Relaxed point defects in KSb2Sn2 (R-3m)

Each is one defect in a periodic cell, named by the atoms that it adds and removes. Nearby atoms may have rearranged, and its site needn't be the most stable one. Unless it was free, the lattice is the bulk crystal's, which may come from another functional.

One interstitial H atom (HK8Sb16Sn16), relaxed in r2SCAN with the lattice free:
41
Lattice="4.3647 7.5599 0 4.3647 -7.5599 0 0 20.1598 -20.7279" pbc="T T T"
K 4.367 12.6 -20.707
K 6.56 16.4 -20.707
K 4.39 20.16 -20.707
Sb 4.358 15.138 -18.176
Sb 2.196 18.884 -18.176
Sb 4.398 22.698 -18.176
Sb 6.56 18.906 -18.087
Sn 6.56 13.867 -16.817
Sn 4.406 10.07 -16.698
Sn 2.196 13.899 -16.698
Sn 4.35 17.63 -16.698
Sn 4.568 12.716 -14.394
Sn 6.56 16.167 -14.394
Sn 2.196 16.387 -14.365
Sn 4.188 20.276 -14.394
Sb 2.196 11.347 -13.349
Sb 4.405 7.582 -12.842
Sb 6.56 11.315 -12.842
Sb 4.351 15.142 -12.842
H 2.196 11.347 -11.579
K 4.38 2.528 -10.318
K 2.196 6.307 -10.329
K 6.56 6.305 -10.318
K 4.377 10.087 -10.318
Sb 4.381 5.045 -7.793
Sb 2.196 8.829 -7.793
Sb 6.56 8.827 -7.788
Sb 4.376 12.605 -7.793
Sn 4.379 0.006 -6.356
Sn 2.196 3.788 -6.356
Sn 6.56 3.787 -6.353
Sn 4.377 7.566 -6.356
Sn 4.378 2.527 -3.973
Sn 2.196 6.307 -3.988
Sn 6.56 6.307 -3.973
Sn 4.378 10.087 -3.973
Sb 4.384 -2.51 -2.545
Sb 2.196 1.267 -2.538
Sb 6.56 1.26 -2.545
Sb 4.373 5.05 -2.545
K 2.196 -3.773 -0.025
